Relaxed surfaces of Rh2MnHf (Fm-3m)

Miller indices refer to the conventional cell with roughly a = 6.3 Å. A slab's termination, or an adsorbate's site, needn't be the most stable one. Unless it was free, the lattice is the bulk crystal's, which may come from another functional.

A (110) slab (5 Hf, 5 Mn and 10 Rh atoms, net moment 22.7 μB), relaxed in r2SCAN:
20
Lattice="4.4553 0 0 0 6.3008 0 0 0 23.9107" pbc="T T F"
Mn 0 0 7.372
Hf 0 3.15 7.533
Rh 2.228 1.574 7.643
Rh 2.228 4.727 7.643
Hf 2.228 0 9.708
Rh 0 1.586 9.727
Mn 2.228 3.15 9.725
Rh 0 4.715 9.727
Mn 0 0 11.955
Rh 2.228 1.576 11.955
Hf 0 3.15 11.955
Rh 2.228 4.725 11.955
Hf 2.228 0 14.203
Rh 0 1.586 14.183
Mn 2.228 3.15 14.186
Rh 0 4.715 14.183
Rh 2.228 1.574 16.268
Rh 2.228 4.727 16.268
Hf 0 3.15 16.378
Mn 0 0 16.538

A (331) slab (16 Hf, 16 Mn and 32 Rh atoms, net moment 73.4 μB), relaxed in r2SCAN:
64
Lattice="8.9107 0 0 2.2277 9.7102 0 0 0 26.564" pbc="T T F"
Mn 8.91 0.005 7.581
Rh 4.32 8.123 8.079
Rh 9.055 8.116 8.082
Hf 2.238 6.566 8.31
Hf 6.679 6.594 8.342
Rh 4.479 5.079 8.74
Rh 8.893 5.089 8.727
Mn 2.203 3.516 8.81
Mn 6.711 3.513 8.793
Rh 8.911 1.98 9.373
Rh 4.46 2.117 9.43
Hf 2.275 0.528 9.618
Hf 6.637 0.529 9.609
Rh 6.684 8.656 10.027
Rh 2.231 8.682 10.068
Mn 4.452 7.137 10.415
Mn 8.917 7.136 10.412
Rh 2.227 5.611 10.773
Rh 6.687 5.616 10.759
Hf 4.456 4.073 11.12
Hf 8.912 4.061 11.091
Rh 2.217 2.554 11.487
Rh 6.694 2.554 11.482
Mn 4.454 1.023 11.82
Mn 8.913 1.02 11.828
Rh 4.452 9.205 12.181
Rh 8.915 9.209 12.166
Hf 2.223 7.667 12.57
Hf 6.689 7.673 12.553
Rh 4.458 6.139 12.921
Rh 8.909 6.124 12.916
Mn 2.225 4.599 13.284
Mn 6.686 4.601 13.28
Rh 4.453 3.06 13.643
Rh 8.913 3.075 13.648
Hf 2.221 1.526 14.011
Hf 6.688 1.533 13.994
Rh 6.686 9.704 14.383
Rh 11.134 9.7 14.398
Mn 4.456 8.176 14.744
Mn 8.909 8.179 14.736
Rh 2.216 6.646 15.083
Rh 6.693 6.645 15.077
Hf 4.455 5.126 15.444
Hf 8.91 5.138 15.473
Rh 2.224 3.583 15.805
Rh 6.684 3.589 15.791
Mn 4.459 2.062 16.149
Mn 8.904 2.063 16.152
Rh 2.227 0.543 16.537
Rh 6.68 0.517 16.496
Hf 6.635 8.671 16.946
Hf 2.274 8.67 16.955
Rh 4.451 7.082 17.134
Rh 8.911 7.219 17.191
Rh 4.432 4.12 17.824
Rh 8.928 4.11 17.837
Mn 2.2 5.686 17.771
Mn 6.708 5.683 17.754
Hf 2.232 2.605 18.222
Hf 6.673 2.633 18.255
Rh 4.591 1.076 18.485
Rh 8.766 1.083 18.482
Mn 8.912 9.194 18.983

A (211) slab (8 Hf, 8 Mn and 16 Rh atoms, net moment 37.3 μB), relaxed in r2SCAN:
32
Lattice="4.4553 0 0 0 10.9133 0 0 0 24.003" pbc="T T F"
Mn 2.228 3.672 7.492
Rh 2.228 0.915 7.713
Rh 2.228 6.413 7.707
Hf 2.228 9.193 7.654
Mn 0 0.087 8.695
Hf 0 5.506 8.731
Rh 0 2.808 8.796
Rh 0 8.293 8.795
Hf 2.228 1.856 10.069
Rh 2.228 4.574 10.068
Mn 2.228 7.295 10.084
Rh 2.228 10.018 10.093
Mn 0 3.634 11.316
Rh 0 6.362 11.342
Rh 0 0.897 11.368
Hf 0 9.101 11.371
Rh 2.228 2.741 12.635
Hf 2.228 5.45 12.632
Mn 2.228 0.004 12.687
Rh 2.228 8.19 12.661
Hf 0 1.782 13.934
Rh 0 4.533 13.91
Mn 0 7.256 13.919
Rh 0 9.977 13.935
Rh 2.228 0.829 15.207
Rh 2.228 6.258 15.208
Mn 2.228 3.551 15.308
Hf 2.228 9.045 15.272
Rh 0 2.723 16.29
Hf 0 5.358 16.349
Rh 0 8.138 16.296
Mn 0 10.879 16.511

A (111) slab (6 Hf, 6 Mn and 12 Rh atoms, net moment 27.5 μB), relaxed in r2SCAN with the first 10 atoms held:
24
Lattice="4.4553 0 0 0 7.7169 0 0 0 25.9133" pbc="T T F"
Rh 0 2.572 11.138
Rh 2.228 6.431 11.138
Hf 2.228 1.286 12.047
Hf 0 5.145 12.047
Rh 0 0 12.957
Rh 2.228 3.858 12.957
Mn 0 2.572 13.866
Mn 2.228 6.431 13.866
Rh 2.228 1.286 14.776
Rh 0 5.145 14.776
Rh 0 0.013 7.802
Hf 0 2.568 8.524
Hf 2.228 6.442 8.483
Rh 2.228 1.318 9.345
Rh 0 5.119 9.366
Mn 2.228 3.872 10.134
Mn 0 7.703 10.274
Hf 0 7.714 15.663
Hf 2.228 3.867 15.77
Rh 0 2.587 16.503
Rh 2.228 6.415 16.549
Mn 2.228 1.343 17.52
Mn 0 5.126 17.517
Rh 0 0.034 18.09
